Relaxed structures: Fm-3m Na2S(110) on P213 ZrOS(110)

3 cells of Na2S(110) on 2 of ZrOS(110), with [1-1-2] along [1-10]; the film is strained by +1.8% and +1.8% in the plane and −0.9% along its normal. The learned potential PET-MAD placed the film on the substrate, for up to three pairs of terminations. DFT then relaxed up to 6 Å on each side of the interface, with the rest of the substrate held and the rest of the film rigid, and the same atoms of each slab alone.

The interface (48 Na, 40 O, 64 S and 40 Zr atoms), relaxed in r2SCAN+rVV10:
192
Lattice="0 8.0724 0 -11.416 0 0 0 0 50.4" pbc="T T F"
S -6.292 6.307 6.59
S -0.584 6.307 6.59
S -11.142 2.587 7.084
S -5.434 2.587 7.084
O -9.07 5.165 7.362
O -3.362 5.165 7.362
Zr -6.689 0.52 7.609
Zr -0.981 0.52 7.609
O -8.203 1.991 7.902
O -2.495 1.991 7.902
Zr -7.566 4.045 7.921
Zr -1.858 4.045 7.921
Zr -10.346 5.971 8.633
Zr -4.638 5.971 8.633
O -10.777 8.054 8.631
O -5.069 8.054 8.631
Zr -9.594 1.511 9.336
Zr -3.886 1.511 9.336
O -6.249 4.804 9.299
O -0.541 4.804 9.299
S -8.102 7.425 9.388
S -2.394 7.425 9.388
S -9.03 4.021 10.031
S -3.322 4.021 10.031
S -6.206 2.026 10.638
S -0.498 2.026 10.638
Zr -6.712 4.633 11.345
Zr -1.004 4.633 11.345
S -10.937 6.715 11.348
S -5.229 6.715 11.348
O -9.108 1.268 11.352
O -3.4 1.268 11.352
Zr -7.54 0 11.921
Zr -1.832 0 11.921
O -8.022 6.054 12.112
O -2.314 6.054 12.112
O -10.876 4.036 12.603
O -5.168 4.036 12.603
Zr -10.394 2.018 12.794
Zr -4.686 2.018 12.794
O -6.248 0.764 13.367
O -0.54 0.764 13.367
S -8.089 3.367 13.367
S -2.381 3.367 13.367
Zr -9.584 5.482 13.367
Zr -3.876 5.482 13.367
S -9.035 0 14.035
S -3.327 0 14.035
S -6.181 6.054 14.716
S -0.473 6.054 14.716
Zr -6.73 0.572 15.385
Zr -1.022 0.572 15.385
S -10.943 2.687 15.385
S -5.235 2.687 15.385
O -9.102 5.291 15.385
O -3.394 5.291 15.385
Zr -7.54 4.036 15.957
Zr -1.832 4.036 15.957
O -8.022 2.018 16.149
O -2.314 2.018 16.149
O -10.876 0 16.639
O -5.168 0 16.639
Zr -10.394 6.054 16.831
Zr -4.686 6.054 16.831
Zr -9.584 1.446 17.403
Zr -3.876 1.446 17.403
O -6.248 4.8 17.403
O -0.54 4.8 17.403
S -8.089 7.404 17.403
S -2.381 7.404 17.403
S -9.035 4.036 18.072
S -3.327 4.036 18.072
S -6.181 2.018 18.752
S -0.473 2.018 18.752
O -9.102 1.254 19.421
O -3.394 1.254 19.421
Zr -6.73 4.609 19.421
Zr -1.022 4.609 19.421
S -10.943 6.723 19.421
S -5.235 6.723 19.421
Zr -7.54 0 19.993
Zr -1.832 0 19.993
O -8.022 6.054 20.185
O -2.314 6.054 20.185
O -10.876 4.036 20.675
O -5.168 4.036 20.675
Zr -10.394 2.022 20.861
Zr -4.685 2.021 20.863
O -6.262 0.79 21.444
O -0.556 0.776 21.436
S -2.379 3.353 21.439
Zr -9.579 5.471 21.431
Zr -3.868 5.469 21.409
S -8.084 3.373 21.468
S -9.05 0.027 22.137
S -3.353 0.01 22.127
S -6.195 6.102 22.721
S -0.488 6.084 22.717
S -10.945 2.674 23.43
O -9.105 5.307 23.436
O -3.373 5.287 23.407
Zr -6.78 0.624 23.463
Zr -1.069 0.564 23.458
S -5.211 2.7 23.477
Zr -1.786 4.076 24.079
Zr -7.48 4.186 24.165
O -2.23 2.027 24.351
O -7.901 2.122 24.366
Zr -4.671 6.082 24.75
O -11.036 0.007 24.817
O -5.325 0.03 24.802
Zr -10.43 6.037 24.821
Zr -9.63 1.485 25.339
Zr -3.942 1.459 25.422
O -0.482 4.819 25.355
O -6.137 4.973 25.469
S -8.205 7.477 25.563
S -2.534 7.464 25.584
S -3.337 4.016 26.184
S -9.017 4.203 26.211
Na -0.294 3.854 27.462
Na -5.71 3.973 27.54
S -10.117 1.498 27.686
S -4.698 1.216 27.843
Na -7.379 0.737 27.878
Na -1.323 0.705 27.956
Na -3.171 6.155 28.005
Na -9.452 6.693 28.044
S -0.564 6.252 28.457
Na -3.671 2.43 30.162
S -4.695 5.054 30.164
Na -5.456 7.759 30.242
Na -9.59 2.277 30.256
S -0.946 2.294 30.404
Na -1.698 4.921 30.423
S -8.27 7.717 30.352
Na -11.22 7.78 30.446
Na -7.368 5.194 30.559
Na -7.492 0.987 32.589
S -4.644 0.978 32.589
Na -1.796 0.968 32.59
Na -11.297 3.677 32.589
S -8.449 3.669 32.589
Na -5.601 3.659 32.59
Na -9.406 6.349 32.59
Na -3.687 6.368 32.589
S -0.838 6.36 32.589
Na -9.406 2.313 34.858
Na -3.687 2.332 34.857
S -0.838 2.324 34.858
Na -7.492 5.023 34.857
S -4.644 5.014 34.858
Na -1.796 5.004 34.858
Na -11.297 7.713 34.857
S -8.449 7.705 34.858
Na -5.601 7.695 34.858
Na -7.492 0.987 37.126
S -4.644 0.978 37.126
Na -1.796 0.968 37.126
Na -11.297 3.677 37.126
S -8.449 3.669 37.126
Na -5.601 3.659 37.126
Na -9.406 6.349 37.126
Na -3.687 6.368 37.126
S -0.838 6.36 37.126
Na -9.406 2.313 39.395
Na -3.687 2.332 39.394
S -0.838 2.324 39.394
Na -7.492 5.023 39.394
S -4.644 5.014 39.394
Na -1.796 5.004 39.395
Na -11.297 7.713 39.394
S -8.449 7.705 39.394
Na -5.601 7.695 39.395
Na -7.495 0.982 41.641
Na -1.791 0.972 41.64
Na -11.301 3.673 41.641
Na -5.596 3.663 41.64
Na -9.402 6.353 41.64
Na -3.69 6.363 41.641
S -4.643 0.979 41.727
S -8.448 3.67 41.727
S -0.838 6.361 41.727
S -0.836 2.321 43.837
S -4.642 5.012 43.837
S -8.447 7.703 43.837
Na -9.496 2.183 43.86
Na -3.598 2.455 43.864
Na -1.885 4.873 43.86
Na -7.404 5.146 43.864
Na -5.69 7.564 43.86
Na -11.209 7.837 43.864

The strained slab of Fm-3m Na2S(110) alone (48 Na and 24 S atoms), relaxed in r2SCAN+rVV10:
72
Lattice="0 8.0724 0 -11.416 0 0 0 0 28.8" pbc="T T F"
Na -1.903 0.865 6.535
Na -7.42 1.138 6.532
Na -5.702 3.562 6.526
Na -11.228 3.827 6.532
Na -9.511 6.251 6.535
Na -3.614 6.52 6.55
S -4.661 1.003 6.561
S -8.464 3.693 6.56
S -0.855 6.384 6.562
S -0.858 2.351 8.67
S -4.664 5.041 8.669
S -8.467 7.735 8.669
Na -9.423 2.337 8.752
Na -3.707 2.357 8.753
Na -7.514 5.048 8.756
Na -1.815 5.029 8.755
Na -11.316 7.742 8.754
Na -5.624 7.723 8.755
Na -7.513 1.014 10.998
S -4.665 1.006 10.999
Na -1.817 0.995 10.999
Na -11.319 3.705 10.998
S -8.47 3.696 10.999
Na -5.622 3.686 10.999
Na -9.428 6.377 10.999
Na -3.708 6.396 10.998
S -0.86 6.387 10.999
Na -9.428 2.341 13.267
Na -3.708 2.36 13.267
S -0.86 2.351 13.267
S -4.665 5.042 13.267
Na -1.817 5.032 13.267
Na -7.513 5.05 13.267
Na -11.319 7.741 13.267
S -8.47 7.733 13.267
Na -5.622 7.722 13.267
Na -7.513 1.014 15.535
S -4.665 1.006 15.535
Na -1.817 0.995 15.536
Na -11.319 3.705 15.535
S -8.47 3.696 15.535
Na -5.622 3.686 15.536
Na -9.428 6.377 15.536
Na -3.708 6.396 15.535
S -0.86 6.387 15.535
Na -9.428 2.341 17.804
Na -3.708 2.36 17.803
S -0.86 2.351 17.804
S -4.665 5.042 17.804
Na -1.817 5.032 17.804
Na -7.513 5.05 17.803
Na -11.319 7.741 17.803
S -8.47 7.733 17.804
Na -5.622 7.722 17.804
Na -1.812 1 20.049
Na -5.618 3.69 20.049
Na -9.423 6.381 20.049
Na -7.517 1.01 20.05
S -4.665 1.007 20.136
Na -11.322 3.7 20.05
S -8.47 3.697 20.136
Na -3.711 6.391 20.05
S -0.859 6.388 20.136
S -0.858 2.349 22.246
S -4.663 5.039 22.246
S -8.468 7.73 22.246
Na -9.517 2.21 22.269
Na -3.62 2.483 22.274
Na -1.907 4.901 22.269
Na -7.425 5.174 22.274
Na -5.712 7.592 22.269
Na -11.23 7.864 22.274
